Relaxed structures: RhTa on amorphous SiO2

The learned potential PET-MAD made the oxide and the electrode by melting and quenching. DFT then relaxed the atoms toward forces of 0.1 eV/Å.

A periodic stack of oxide and electrode (O68Rh38Si34Ta38), relaxed in r2SCAN:
178
Lattice="10.5 0 0 0 10.5 0 0 0 26.076" pbc="T T T"
Si 5.15 0.686 0.066
O 3.641 1.233 0.111
O 3.553 7.223 0.088
O 5.001 9.569 0.163
Si 1.944 6.981 0.255
O 1.456 5.427 0.398
O 6.215 7.306 0.373
O 8.573 8.682 0.406
O 8.092 2.907 0.559
Si 4.796 8.053 0.698
Si 2.501 2.11 0.803
Si 7.609 7.629 1.143
O 6.138 1.206 1.251
O 8.474 6.256 1.39
O 1.47 7.939 1.471
O 1.539 1.176 1.695
Si 7.555 1.861 1.71
O 3.25 3.197 1.735
O 8.633 0.68 2.056
O 4.594 8.052 2.325
O 7.184 8.119 2.638
Si 8.721 5.745 2.883
Si 1.262 8.531 2.979
O 10.207 9.089 2.978
O 7.263 2.624 3.137
O 9.727 4.44 3.129
Si 1.555 0.918 3.294
Si 3.323 3.323 3.339
Si 9.401 10.474 3.32
Si 5.752 8.343 3.415
O 2.106 9.875 3.425
O 2.989 4.873 3.636
O 7.326 5.507 3.713
O 5.791 9.913 3.82
O 0.045 0.992 3.865
O 4.785 2.964 3.869
O 1.81 7.331 3.94
O 2.382 2.14 3.977
O 9.599 6.628 3.983
Si 6.257 2.724 4.405
O 8.341 10.252 4.522
Si 10.108 5.162 4.593
Si 2.35 5.97 4.645
O 5.567 7.534 4.803
Si 6.809 10.357 4.996
O 1.046 5.164 5.234
O 6.372 1.384 5.336
Si 7.479 5.182 5.315
O 6.519 3.901 5.511
O 8.995 4.693 5.672
O 3.321 6.229 5.877
O 6.588 9.358 6.279
O 7.201 6.423 6.352
Si 5.998 7.717 6.427
Rh 4.575 1.5 7.133
Ta 3.419 5.937 7.797
Rh 3.101 3.435 8.079
Rh 5.995 3.699 8.158
Rh 2.751 8.614 8.409
Ta 5.532 10.231 8.351
Ta 2.477 0.679 8.612
Rh 8.394 0.996 8.572
Ta 7.539 5.979 8.625
Rh 10.492 9.529 8.604
Ta 0.865 6.757 8.686
Rh 5.235 7.597 8.652
Ta 0.18 2.503 8.827
Rh 7.74 8.845 8.935
Rh 9.736 4.86 9.554
Ta 4.545 2.151 9.919
Ta 7.668 2.995 9.931
Ta 1.982 4.355 10.036
Ta 5.154 4.972 10.141
Ta 9.324 7.63 10.365
Ta 3.239 6.996 10.647
Ta 1.386 9.119 10.615
Rh 6.449 0.131 10.709
Ta 9.334 0.156 10.74
Ta 4.032 9.838 10.673
Ta 6.384 7.77 11.065
Rh 10.008 2.62 11.245
Rh 7.669 5.5 11.197
Ta 1.892 1.56 11.26
Rh 0.818 6.34 11.481
Rh 6.119 3.395 12.04
Ta 3.476 4.209 12.449
Rh 8.117 9.067 12.526
Rh 7.789 1.313 12.631
Ta 4.49 1.534 12.729
Rh 0.214 9.055 12.799
Rh 4.528 7.217 12.886
Ta 0.73 4.189 12.993
Rh 2.79 9.947 12.982
Rh 8.68 3.876 13.147
Ta 9.035 6.543 13.087
Ta 5.791 9.806 13.37
Ta 10.203 1.033 13.667
Ta 6.213 5.409 13.656
Ta 1.891 7.055 13.682
Rh 2.066 2.115 13.914
Rh 4.825 3.296 14.625
Rh 6.756 7.775 14.676
Ta 7.327 2.562 14.898
Rh 7.899 10.439 14.969
Ta 3.84 8.507 15.143
Rh 3.933 0.619 15.232
Rh 0.251 5.838 15.238
Ta 9.603 8.334 15.173
Rh 1.389 9.655 15.273
Rh 10.13 3.13 15.39
Rh 8.191 5.431 15.441
Ta 2.368 4.229 15.542
Rh 4.295 5.936 15.479
Ta 9.822 0.692 16.532
Ta 5.721 9.935 16.51
Rh 1.723 1.691 16.582
Ta 1.786 7.133 16.726
Rh 6.171 4.111 16.939
Ta 4.25 2.448 16.973
Ta 6.409 6.732 17.007
Rh 7.362 1.455 17.19
Rh 8.01 8.758 17.163
Ta 8.74 3.679 17.398
Ta 9.405 6.465 17.645
Ta 2.634 10.035 17.601
Rh 1.08 4.783 17.667
Rh 0.202 8.934 17.664
Rh 4.176 7.675 17.809
Ta 3.798 5.05 18.007
Rh 7.578 5.448 18.885
O 2.719 10.353 19.485
Si 4.504 8.319 20.096
O 7.547 0.271 20.169
O 4.36 4.442 20.245
O 9.732 9.079 20.284
O 2.771 2.263 20.41
O 5.297 9.773 20.455
O 5.388 2.001 20.621
O 5.383 6.967 20.719
Si 2.512 0.711 20.816
Si 6.121 0.585 20.933
Si 4.115 2.944 20.984
Si 8.319 9.606 20.993
O 1.024 0.422 21.356
Si 4.91 5.597 21.364
O 3.418 8.403 21.396
O 7.337 8.465 21.603
Si 0.054 9.678 21.599
O 3.526 0.384 22.063
O 6.078 4.781 22.218
O 9.176 10.272 22.249
O 3.621 5.77 22.354
O 6.675 0.74 22.482
O 0.659 8.479 22.492
O 3.784 3.208 22.55
Si 3.74 9.367 22.666
Si 6.648 8.236 23.079
O 5.256 9.105 23.233
Si 3.446 4.548 23.421
O 6.148 6.807 23.59
Si 6.132 5.225 23.829
O 2.647 9.285 23.892
Si 7.144 1.202 23.961
O 8.022 2.567 23.957
O 1.96 4.583 24.038
O 7.942 8.451 24.025
Si 1.132 8.694 24.031
O 4.702 4.722 24.468
O 10.41 9.529 24.742
O 5.738 1.285 24.764
O 7.354 4.81 24.8
O 8.066 0.284 24.941
O 1.246 7.365 24.921
Si 8.809 9.366 25.021
O 9.93 4.168 25.112
Si 8.393 3.599 25.168
Si 1.045 4.289 25.363
O 1.54 2.833 25.829

A periodic stack of oxide and electrode (O68Rh38Si34Ta38), relaxed in r2SCAN:
178
Lattice="10.5 0 0 0 10.5 0 0 0 27.2928" pbc="T T T"
O 1.698 6.328 0.035
O 3.949 0.489 0.189
O 3.032 4.053 0.602
O 5.504 9.024 1.031
O 10.316 8.033 1.109
Si 6.888 8.224 1.139
Si 0.807 6.771 1.334
O 8.077 9.298 1.293
Si 4.524 10.222 1.465
O 10.465 5.399 1.609
O 10.257 0.146 1.775
O 1.947 1.865 1.754
Si 2.783 3.261 2.003
Si 9.547 9.203 1.954
O 3.243 9.466 2.12
O 5.336 0.794 2.375
O 6.784 7.215 2.431
Si 0.545 1.388 2.464
O 10.179 2.793 2.579
O 1.724 7.3 2.583
O 4.146 3.013 2.819
Si 0.244 4.32 2.796
O 1.852 4.189 2.943
O 4.218 7.128 3.07
Si 2.979 8.186 3.077
O 9.314 8.792 3.507
Si 4.957 1.823 3.57
Si 5.687 7.531 3.587
O 0.931 0.74 3.899
O 5.717 9.144 3.975
O 10.214 5.089 4.073
O 6.201 2.488 4.394
O 3.995 0.974 4.573
O 2.863 8.876 4.553
O 7.75 4.704 4.774
Si 9.088 8.647 5.111
Si 9.152 5.426 5.212
O 5.974 7.142 5.171
Si 3.378 10.204 5.345
Si 0.58 0.512 5.463
Si 6.816 3.561 5.479
O 9.149 7.042 5.45
Si 6.086 8.768 5.57
O 7.652 9.202 5.707
O 10.245 1.861 5.805
O 10.213 9.642 5.754
O 2.064 0.246 6.148
O 5.649 4.315 6.267
O 4.744 9.637 6.283
O 9.706 4.568 6.475
O 7.824 2.775 6.594
Si 9.589 2.945 6.878
Ta 5.166 5.04 8.003
Rh 2.949 6.051 8.518
Ta 4.799 9.665 8.451
Rh 9.593 8.517 8.676
Ta 7.464 2.588 8.822
Rh 0.093 5.238 8.78
Rh 10.454 2.434 8.865
Ta 2.41 3.639 9.231
Rh 5.56 7.319 9.22
Rh 4.894 2.993 9.274
Ta 0.784 0.074 9.667
Rh 3.309 0.856 9.716
Rh 3.057 8.557 9.705
Ta 8.562 6.38 9.874
Ta 0.893 7.302 9.949
Ta 7.404 9.011 10
Rh 5.982 0.719 10.097
Rh 8.68 0.825 10.082
Rh 6.786 4.702 10.186
Ta 9.668 3.755 10.832
Ta 3.996 5.939 10.87
Rh 1.468 2.191 11.176
Rh 1.568 4.925 11.277
Rh 9.841 9.153 11.383
Ta 4.636 9.289 11.648
Ta 4.146 2.699 11.663
Ta 7.202 2.463 11.811
Rh 1.971 10.104 11.808
Ta 6.612 7.099 11.945
Rh 10.006 6.6 12.109
Rh 2.128 7.514 12.28
Rh 7.437 10.223 12.296
Ta 9.869 1.045 12.445
Rh 5.558 4.692 12.662
Ta 8.312 4.997 12.977
Rh 5.287 0.988 13.234
Rh 0.43 3.449 13.36
Rh 2.915 4.423 13.528
Ta 2.411 1.43 13.637
Ta 4.067 6.861 13.724
Ta 8.638 8.23 13.67
Ta 0.782 9.329 13.947
Rh 5.938 8.733 14.015
Rh 3.39 9.598 14.166
Rh 7.137 3.057 14.354
Ta 0.84 5.931 14.403
Ta 7.847 0.574 14.829
Ta 4.711 3.271 14.822
Rh 0.051 1.143 14.94
Ta 6.487 6.118 14.93
Ta 9.431 3.631 15.454
Rh 9.016 6.365 15.509
Rh 2.131 7.84 15.671
Ta 5.037 0.368 15.756
Ta 1.774 3.326 15.855
Rh 7.553 8.758 16.13
Ta 3.518 5.557 16.265
Ta 2.064 0.366 16.533
Ta 10.178 8.693 16.517
Ta 4.987 7.975 16.708
Ta 6.99 2.427 16.966
Rh 8.958 0.719 17.146
Rh 4.218 2.418 17.062
Rh 5.989 4.891 17.136
Ta 0.485 5.601 17.276
Rh 8.627 4.471 17.721
Ta 0.151 2.424 17.85
Ta 7.832 6.993 17.882
Ta 6.668 10.243 17.935
Rh 3.923 9.914 18.04
Ta 2.454 7.758 18.124
Rh 2.701 4.855 18.441
Rh 0.775 10.129 18.398
Rh 10.229 7.549 18.772
Ta 4.845 6.113 18.91
Rh 6.123 8.198 19.321
O 0.318 3.047 19.938
O 2.577 2.104 20.949
O 6.101 5.65 20.938
O 5.107 0.927 21.085
Si 0.984 2.002 21.108
O 8.631 4.243 21.053
O 0.458 0.483 21.213
Si 10.244 4.113 21.168
O 0.217 8.223 21.347
Si 4.037 2.093 21.6
O 4.664 3.564 21.613
Si 7.629 5.371 21.652
O 0.325 5.56 21.66
O 8.496 6.696 21.952
Si 0.383 9.659 22.141
O 0.354 3.018 22.238
Si 5.359 4.852 22.245
Si 10.111 6.935 22.161
Si 5.093 0.271 22.601
O 4.368 9.334 22.769
O 6.84 4.686 22.939
O 9.521 9.709 23.048
O 4.01 1.441 23.11
O 1.72 9.611 23.058
O 4.333 5.638 23.17
O 6.485 0.347 23.414
O 10.304 7.361 23.748
Si 3.089 9.15 23.782
O 2.995 7.599 24.215
Si 9.425 8.646 24.302
O 0.218 1.639 24.523
Si 4.064 6.438 24.562
O 7.992 7.969 24.604
Si 6.614 0.504 25.041
O 5.471 7.103 25.02
O 3.405 10.012 25.106
O 8.107 1.057 25.402
O 5.336 1.391 25.522
O 9.901 9.64 25.525
Si 9.718 0.787 25.555
O 3.431 5.408 25.634
Si 6.703 7.98 25.583
O 6.345 9.553 25.711
O 2.628 1.899 25.775
Si 1.072 2.334 25.788
Si 3.837 0.84 25.929
O 1.174 3.952 26.034
Si 2.315 4.934 26.722
O 10.496 1.556 26.817
O 7.079 7.402 27.05

A periodic stack of oxide and electrode (O68Rh38Si34Ta38), relaxed in r2SCAN:
178
Lattice="10.5 0 0 0 10.5 0 0 0 27.6577" pbc="T T T"
O 10.209 2.51 0.197
Si 2.006 5.666 0.159
Si 0.508 9.909 0.227
O 10.399 8.454 0.492
Si 9.808 6.964 0.584
O 0.493 5.865 0.723
O 2.849 4.761 1.237
O 5.339 8.572 1.211
Si 2.865 3.119 1.339
O 0.348 0.356 1.536
Si 0.101 1.964 1.685
O 8.764 6.975 1.798
O 4.077 2.399 2.122
O 1.493 2.676 2.093
O 5.923 0.445 2.344
Si 5.776 9.322 2.575
O 9.437 2.277 2.773
Si 5.164 1.685 3.093
O 7.209 8.72 3.101
Si 8.386 7.593 3.233
O 6.077 2.942 3.588
O 4.491 9.062 3.566
O 9.79 8.045 3.961
O 2.147 0.177 4.108
O 7.821 6.34 4.072
O 4.574 0.936 4.432
Si 9.325 2.6 4.371
Si 3.644 10.078 4.517
O 9.508 4.213 4.561
O 3.599 4.998 4.572
O 0.039 1.739 5.006
O 2.554 2.578 4.978
Si 1.576 1.31 5.144
O 7.9 2.234 5.115
Si 6.563 3.233 5.127
O 1.533 6.688 5.059
Si 8.57 5.409 5.161
Si 0.125 7.537 5.285
Si 3.546 3.676 5.554
O 7.23 4.617 5.734
Si 2.833 5.966 5.668
O 5.079 3.202 5.893
O 3.328 9.348 5.926
O 9.578 6.436 5.971
O 0.637 8.87 6.024
O 2.489 4.553 6.597
O 3.919 6.655 6.618
O 1.779 0.709 6.668
Si 1.942 9.471 6.914
Rh 5.578 0.547 8.15
Rh 6.146 8.186 8.167
Ta 4.653 6.039 8.349
Rh 7.15 4.809 8.41
Ta 1.858 4.244 8.64
Ta 2.527 1.427 8.7
Rh 4.663 3.228 8.693
Ta 7.287 2.309 8.81
Rh 9.805 3.559 8.757
Rh 1.585 8.984 9.08
Ta 10.396 6.215 9.413
Ta 10.081 0.173 9.523
Ta 4.111 8.947 9.492
Ta 7.171 6.656 10.046
Ta 6.968 9.768 10.008
Rh 9.143 8.381 10.076
Ta 2.746 6.504 10.22
Ta 4.971 1.093 10.513
Ta 0.426 2.388 10.767
Rh 8.234 1.598 10.869
Ta 5.804 4.027 10.875
Ta 8.668 4.342 10.895
Ta 3.132 3.172 10.959
Ta 2.233 0.318 11.179
Rh 4.99 6.75 11.363
Rh 0.987 8.174 11.501
Ta 1.125 5.04 11.695
Rh 7.223 8.185 12.138
Ta 9.575 9.973 12.25
Ta 9.468 6.841 12.293
Ta 4.582 9.29 12.384
Rh 6.641 0.298 12.519
Rh 7.128 2.903 13.04
Ta 3.888 4.957 13.018
Ta 7.078 5.535 13.108
Rh 2.712 7.314 13.118
Ta 4.4 1.836 13.208
Rh 9.827 4.168 13.226
Rh 9.833 1.596 13.445
Ta 1.673 2.674 13.438
Rh 1.691 10.183 13.46
Rh 5.385 7.309 14.007
Rh 0.276 8.131 14.203
Ta 1.268 5.692 14.608
Ta 7.887 8.406 14.647
Rh 7.809 0.711 14.839
Rh 5.474 4.006 14.911
Rh 5.426 9.917 14.896
Rh 9.179 5.998 14.97
Ta 8.187 3.385 15.318
Ta 2.979 8.745 15.305
Rh 2.903 0.937 15.417
Ta 10.306 10.411 15.424
Rh 3.703 6.02 15.615
Ta 3.146 3.521 15.654
Rh 0.263 3.638 15.87
Rh 6.754 5.92 15.969
Ta 5.489 1.696 16.072
Ta 0.368 7.622 16.749
Ta 5.46 7.97 16.789
Rh 9.281 1.598 17.061
Rh 8.356 7.888 17.177
Ta 7.516 10.286 17.172
Ta 1.402 1.837 17.296
Rh 1.593 9.755 17.327
Rh 4.228 10.145 17.417
Ta 1.571 5.199 17.477
Ta 8.947 5.354 17.508
Rh 7.085 3.591 17.555
Ta 4.868 4.99 17.665
Rh 3.115 7.361 17.904
Rh 3.785 2.682 17.963
Rh 6.195 1.316 18.478
Rh 10.288 3.584 18.574
Rh 6.672 6.314 18.651
Rh 6.281 8.973 18.866
O 7.048 1.757 20.615
O 9.471 2.992 20.74
O 9.605 0.297 21.023
Si 8.651 1.609 21.131
O 10.093 8.104 21.264
O 0.17 5.38 21.431
Si 9.873 4.043 21.927
Si 9.855 9.525 22.042
O 5.564 0.273 22.141
Si 0.174 6.859 22.146
Si 6.486 1.611 22.204
O 8.073 1.653 22.674
O 8.547 4.565 22.729
O 1.65 7.283 22.683
O 8.472 9.414 22.883
O 0.219 3.129 22.974
O 3.409 9.232 23.007
O 0.697 9.689 22.998
O 5.68 2.629 23.19
Si 4.783 10 23.363
O 9.701 6.764 23.453
Si 1.937 8.692 23.462
O 5.96 8.978 23.881
Si 8.905 5.48 24.036
Si 7.524 9.395 24.177
O 4.362 0.696 24.396
Si 4.938 2.215 24.597
Si 0.022 3.165 24.588
O 7.415 0.363 24.839
O 9.973 4.652 24.94
O 7.597 5.926 24.866
O 3.842 3.317 25.001
O 1.948 8.433 25.076
O 9.445 2.166 25.238
O 1.398 2.696 25.255
O 8.188 8.444 25.286
O 5.894 2.127 25.903
Si 2.612 3.372 26.05
Si 7.749 7.076 26.009
Si 6.837 0.87 26.266
O 2.143 4.875 26.404
O 4.219 8.691 26.366
Si 2.646 8.472 26.549
O 10.216 0.132 26.674
Si 9.492 1.577 26.733
O 6.405 7.376 26.832
O 8.961 6.582 26.932
O 6.207 10.108 27.014
O 7.979 1.414 27.25
Si 5.542 8.674 27.275
O 2.916 2.595 27.446
O 2.041 9.7 27.419
O 2.535 7.142 27.467

A periodic stack of oxide and electrode (O68Rh38Si34Ta38), relaxed in r2SCAN:
178
Lattice="10.5 0 0 0 10.5 0 0 0 26.5749" pbc="T T T"
Si 2.157 2.469 0.175
O 3.949 8.828 0.207
O 6.865 5.176 0.42
Si 8.121 4.163 0.538
Si 5.332 5.545 0.81
O 0.844 2.987 0.976
O 9.477 4.894 1.042
O 3.417 2.317 1.127
O 9.088 9.341 1.434
O 7.821 2.958 1.585
O 5.195 6.94 1.624
Si 0.331 4.333 1.72
O 1.533 5.427 1.655
Si 4.189 8.203 1.698
O 4.849 4.4 1.831
Si 4.336 2.95 2.273
O 2.768 7.703 2.312
O 5.588 1.937 2.438
O 0.084 7.42 2.417
Si 1.535 6.725 2.638
O 4.876 9.376 2.57
Si 9.833 8.801 2.761
Si 7.076 2.374 2.906
O 0.033 4.102 3.306
O 0.523 9.717 3.353
O 7.953 1.176 3.589
O 3.442 3.154 3.602
O 8.655 8.738 3.865
O 1.374 1.512 3.995
O 6.828 3.488 4.074
O 7.858 6.23 4.058
O 1.523 6.133 4.163
Si 5.084 9.505 4.17
Si 0.748 0.163 4.639
Si 0.656 4.83 4.625
Si 7.616 7.775 4.609
O 6.116 8.317 4.593
Si 2.43 2.538 4.686
O 5.475 0.414 4.841
O 3.595 9.32 4.786
Si 8.411 0.984 5.165
O 9.849 0.371 5.345
O 1.614 3.766 5.381
O 9.928 5.287 5.601
Si 8.384 5.785 5.563
O 3.22 1.606 5.724
Si 7.067 3.281 5.675
O 8.475 2.483 5.796
O 1.615 10.14 5.928
Si 3.211 10.471 5.893
O 7.455 0.088 6.108
O 8.116 7.319 6.137
O 7.358 4.757 6.282
O 5.925 2.388 6.386
Si 5.918 0.699 6.516
O 4.378 10.356 7.037
Rh 0.401 5.768 8.308
Rh 6.233 7.114 8.266
Rh 6.612 10.373 8.718
Rh 4.175 9.125 8.904
Rh 0.025 0.298 9.025
Rh 9.758 3.348 9.142
Ta 5.344 5.011 9.234
Ta 2.898 6.998 9.283
Ta 0.122 7.98 9.302
Rh 2.683 4.431 9.449
Ta 8.372 5.993 9.352
Rh 6.183 2.65 9.566
Rh 8.316 8.521 9.749
Ta 8.342 0.92 10.117
Ta 2.107 9.943 10.117
Ta 5.146 0.251 10.658
Ta 5.867 7.702 10.659
Ta 0.495 5.144 10.821
Ta 0.426 2.122 11.107
Ta 8.304 3.643 11.122
Ta 4.14 3.114 11.151
Rh 3.815 5.998 11.348
Rh 6.42 5.175 11.493
Rh 1.349 7.513 11.475
Rh 7.322 9.761 11.836
Ta 10.225 9.756 11.774
Rh 3.745 8.734 11.857
Rh 2.94 0.94 12.048
Ta 8.854 6.809 11.97
Rh 6.202 1.946 12.243
Rh 2.096 3.776 12.45
Ta 8.818 1.415 13.076
Ta 9.921 3.922 13.38
Rh 4.661 4.509 13.48
Ta 5.961 6.928 13.51
Rh 0.687 5.965 13.683
Ta 3.107 6.867 13.695
Ta 5.372 9.733 13.709
Rh 0.486 8.444 13.787
Ta 1.059 1.76 13.885
Ta 8.347 8.991 13.989
Ta 7.048 3.804 14.148
Ta 4.017 2.073 14.304
Ta 2.552 9.906 14.403
Rh 8.275 6.138 14.539
Rh 6.591 1.263 14.75
Rh 2.47 4.127 15.126
Rh 10.4 10.435 15.389
Rh 4.25 8.075 15.75
Ta 9.195 2.48 15.961
Rh 10.28 4.792 15.974
Ta 5.005 5.312 15.974
Rh 1.863 6.803 16.034
Ta 9.875 7.682 16.102
Ta 6.787 7.957 16.188
Ta 7.98 10.464 16.333
Ta 4.749 0.09 16.521
Ta 1.856 1.732 16.47
Rh 6.563 3.206 16.67
Rh 2.115 9.615 17.011
Ta 7.968 5.199 17.07
Rh 3.923 3.211 17.4
Ta 1.778 4.598 17.58
Rh 0.081 2.68 18.028
Rh 3.719 6.242 18.122
Ta 10.328 10.372 18.057
Rh 8.142 1.374 18.327
Rh 8.832 8.191 18.324
Ta 1.275 7.493 18.36
Rh 5.397 1.325 18.542
Ta 6.072 6.895 18.519
Rh 4.305 8.969 18.528
Rh 10.166 5.659 18.63
Ta 6.707 9.608 18.724
Ta 2.88 0.949 18.911
O 7.375 5.375 19.122
Si 4.116 4.342 19.485
Rh 1.515 9.473 19.747
O 5.486 4.036 20.423
Si 7.019 4.524 20.485
O 2.207 1.671 20.601
O 8.114 3.314 20.64
O 2.853 4.203 20.583
O 0.266 3.492 21.068
Si 1.875 3.106 21.245
O 9.599 1.188 21.563
Si 9.37 2.814 21.553
O 7.144 5.587 21.714
O 0.621 9.373 21.719
O 9.223 7.188 21.8
Si 10.314 0.134 22.529
Si 10.2 8.23 22.534
Si 8.012 6.514 22.693
O 2.075 3.023 22.85
O 8.953 3.163 23.071
O 9.352 9.489 23.211
O 7.24 7.773 23.352
O 0.551 7.376 23.592
O 0.702 0.812 23.691
O 2.821 5.263 23.838
O 8.601 5.633 23.908
Si 1.88 3.979 24.118
Si 9.226 4.186 24.288
O 0.328 4.341 24.416
O 3.793 7.566 24.421
O 5.528 9.568 24.5
Si 6.859 8.586 24.693
O 1.626 9.222 25.024
Si 3.245 6.192 25.075
Si 0.915 7.769 25.132
Si 0.987 0.191 25.181
Si 4.689 8.48 25.397
O 2.478 3.421 25.499
O 8.495 3.626 25.615
O 7.933 9.365 25.563
O 6.054 7.586 25.708
O 1.855 6.658 25.805
O 10.097 0.12 25.982
O 10.075 7.946 26.008
O 1.982 1.027 26.078
O 4.295 5.557 26.12
Si 9.279 9.305 26.417

A periodic stack of oxide and electrode (O68Rh38Si34Ta38), relaxed in r2SCAN:
178
Lattice="10.5 0 0 0 10.5 0 0 0 27.2949" pbc="T T T"
O 5.658 4.907 0.138
Si 0.642 6.549 0.125
O 7.159 0.3 0.218
O 1.099 2.292 0.453
O 4.564 8.589 0.537
Si 0.201 3.663 0.587
O 0.789 10.156 0.7
O 0.875 5.102 0.821
O 0.179 7.62 1.242
Si 5.564 5.684 1.544
O 6.851 6.741 1.605
O 4.088 6.339 1.702
Si 7.549 0.288 1.772
O 9.582 3.549 1.77
Si 0.897 8.959 1.798
Si 3.903 7.953 1.855
O 9.094 0.665 2.057
O 2.421 8.519 2.082
O 7.244 9.315 2.35
O 6.637 1.381 2.551
O 6.055 5.026 2.993
Si 7.243 6.195 3.125
O 4.779 8.415 3.111
O 0.185 9.454 3.171
Si 9.415 4.094 3.302
O 8.705 5.554 3.319
Si 9.961 0.387 3.409
Si 6.275 8.8 3.549
O 0.616 1.512 3.606
O 4.504 1.843 3.945
Si 5.975 1.19 3.999
O 0.401 4.123 3.986
O 6.999 7.451 4.14
O 8.564 3.077 4.214
O 6.054 10.127 4.447
O 8.958 0.49 4.69
Si 0.798 2.709 4.698
O 6.761 1.953 5.24
O 2.322 2.785 5.173
Si 3.665 1.923 5.335
Si 8.604 1.93 5.443
O 3.393 0.37 5.719
O 10.235 2.385 5.919
O 4.623 2.598 6.474
O 4.501 8.534 6.665
Si 4.22 10.132 6.94
O 5.731 0.326 7.024
O 8.065 1.709 7.038
Si 6.18 1.934 6.967
Rh 9.694 7.03 7.211
Ta 1.179 5.603 7.692
Rh 0.014 3.439 7.845
Rh 1.408 8.32 8.084
Rh 3.533 5.281 8.254
Ta 3.758 7.773 8.273
Rh 2.887 2.517 8.42
Rh 6.056 5.959 8.382
Ta 8.621 5.31 8.481
Rh 2.89 10.455 8.831
Ta 8.083 2.439 9
Ta 5.317 3.537 9.14
Rh 7.873 7.829 9.129
Rh 5.472 0.907 9.396
Ta 0.765 1.417 9.629
Rh 0.322 6.678 9.805
Rh 9.949 9.45 9.908
Ta 2.057 4.129 10.142
Rh 4.569 9.193 10.402
Rh 9.953 4.022 10.451
Rh 7.2 4.514 10.55
Ta 1.822 8.918 10.626
Rh 3.081 6.481 10.725
Ta 5.741 6.931 10.712
Ta 7.315 9.784 10.673
Rh 9.098 1.315 10.96
Ta 3.42 1.577 10.995
Ta 8.65 6.771 11.225
Ta 6.359 1.775 11.651
Ta 4.938 4.186 11.956
Ta 0.713 5.803 12.188
Ta 0.723 2.335 12.354
Ta 9.976 9.645 12.553
Ta 8.655 3.875 12.754
Rh 1.977 0.171 12.93
Rh 2.598 4.13 12.883
Rh 1.996 7.914 12.918
Rh 7.505 8.591 12.867
Ta 4.553 9.364 12.863
Rh 6.902 5.775 13.017
Rh 4.256 6.55 13.088
Rh 4.244 1.789 13.391
Rh 8.5 1.081 13.625
Rh 6.482 3.107 14.056
Ta 9.456 6.906 14.085
Rh 0.047 4.128 14.437
Rh 6.137 0.122 14.553
Ta 4.698 4.817 14.932
Ta 1.952 5.965 14.924
Ta 6.238 7.548 14.861
Rh 0.687 8.881 14.887
Ta 2.384 2.826 15.045
Ta 0.181 0.999 15.168
Rh 3.666 7.922 15.294
Ta 3.115 10.418 15.255
Rh 7.924 5.127 15.378
Ta 8.608 9.585 15.488
Ta 8.224 2.569 15.915
Ta 4.909 2.058 16.155
Ta 10.229 5.793 16.732
Ta 5.979 9.708 16.924
Rh 0.539 3.278 16.954
Ta 3.064 4.447 17.345
Ta 6.032 4.471 17.301
Rh 2.084 6.933 17.306
Ta 7.548 7.122 17.268
Ta 0.748 9.349 17.301
Ta 4.737 6.999 17.417
Ta 2.31 1.429 17.498
Rh 3.532 9.519 17.611
Ta 9.762 1.22 17.747
Rh 7.027 1.625 17.839
Rh 8.451 4.593 18.001
Rh 8.399 9.527 17.976
Rh 4.472 2.654 18.555
Rh 9.936 7.48 18.567
O 8.767 4.828 20.148
O 0.856 3.649 20.404
O 0.533 6.369 20.395
Si 10.357 4.882 20.693
O 2.04 1.133 21.321
O 1.897 8.764 21.392
O 10.113 1.749 21.518
Si 1.105 2.48 21.545
Si 1.318 7.228 21.615
Si 8.213 5.238 21.699
O 8.11 6.846 21.787
O 8.975 9.292 21.775
O 2.425 6.107 22.039
Si 9.485 0.332 22.141
O 9.725 4.817 22.246
Si 1.809 10.231 22.179
O 6.889 4.546 22.27
O 8.041 0.911 22.555
Si 9.072 7.881 22.602
O 1.804 3.467 22.716
O 0.123 7.416 22.675
O 4.271 4.339 22.893
O 0.35 10.372 22.928
Si 2.715 4.824 23.034
Si 5.788 4.007 23.372
O 2.823 10.326 23.427
O 6.104 2.415 23.546
Si 7.479 1.616 23.868
O 8.594 7.758 24.144
O 8.654 2.631 24.385
O 2.437 5.55 24.485
O 1.887 8.322 24.738
O 5.996 4.699 24.806
Si 2.372 9.891 24.928
O 7.367 0.464 24.976
Si 2.622 6.957 25.295
O 4.196 7.324 25.445
O 1.337 0.44 25.627
Si 8.701 7.352 25.718
O 6.15 8.934 25.81
O 3.703 9.911 25.827
Si 8.931 2.766 25.974
O 7.621 6.194 26.105
Si 6.75 4.827 26.23
O 10.11 6.698 26.178
Si 4.65 8.671 26.24
Si 7.367 9.908 26.191
O 10.063 3.828 26.387
O 8.57 8.832 26.418
O 9.536 1.334 26.543
O 7.56 3.438 26.55
O 2.106 6.848 26.818
Si 0.577 0.914 26.999
